Relaxed structures from a DFT study of gaseous Ru(CO)2(PMe3); name: dicarbonyl(trimethylphosphine)ruthenium

They can include metastable forms and fragments. An ion may have rearranged or come apart. Learned potentials proposed many of the starting structures.

The neutral form of Ru(CO)2(PMe3) (5 C, 9 H, 2 O, 1 P and 1 Ru atoms, singlet), relaxed in ωB97X-D3(BJ):
18
pbc="F F F"
Ru 0.296 2.044 -0.086
C 1.534 1.441 -1.217
O 2.324 0.993 -1.942
C 0.84 3.82 -0.48
O 1.2 4.873 -0.763
C -1.677 -0.573 1.382
P -0.292 -0.212 0.251
C -0.773 -1.089 -1.268
C 1.048 -1.253 0.909
H -1.447 -0.181 2.384
H -1.864 -1.656 1.456
H -2.589 -0.077 1.018
H -1.65 -0.596 -1.711
H -1.004 -2.147 -1.068
H 0.053 -1.025 -1.992
H 0.733 -2.303 1.005
H 1.911 -1.189 0.231
H 1.359 -0.869 1.891

The cation of Ru(CO)2(PMe3) (5 C, 9 H, 2 O, 1 P and 1 Ru atoms, charge +1, doublet), relaxed in ωB97X-D3(BJ):
18
pbc="F F F"
Ru 0.299 1.972 -0.094
C 1.59 1.409 -1.269
O 2.382 1.024 -1.994
C 0.781 3.901 -0.354
O 1.085 4.973 -0.531
C -1.649 -0.481 1.373
P -0.27 -0.3 0.211
C -0.798 -1.138 -1.301
C 1.068 -1.311 0.887
H -1.378 -0.063 2.354
H -1.899 -1.546 1.502
H -2.538 0.045 0.994
H -1.654 -0.607 -1.745
H -1.093 -2.175 -1.082
H 0.025 -1.146 -2.031
H 0.725 -2.344 1.046
H 1.918 -1.32 0.189
H 1.407 -0.893 1.846

The anion of Ru(CO)2(PMe3) (5 C, 9 H, 2 O, 1 P and 1 Ru atoms, charge -1, doublet), relaxed in ωB97X-D3(BJ):
18
pbc="F F F"
Ru -1.909 0.432 -1.155
C -1.605 2.231 -0.83
O -1.093 3.291 -0.716
C -1.179 -0.536 -2.559
O -0.438 -0.963 -3.375
C 1.381 0.447 -0.425
P -0.248 -0.143 0.169
C -0.187 0.468 1.904
C 0.146 -1.919 0.45
H 1.335 1.543 -0.511
H 1.546 0.037 -1.432
H 2.21 0.155 0.242
H -1.059 0.081 2.453
H 0.738 0.172 2.429
H -0.264 1.566 1.88
H -0.713 -2.405 0.938
H 0.291 -2.394 -0.531
H 1.049 -2.064 1.07
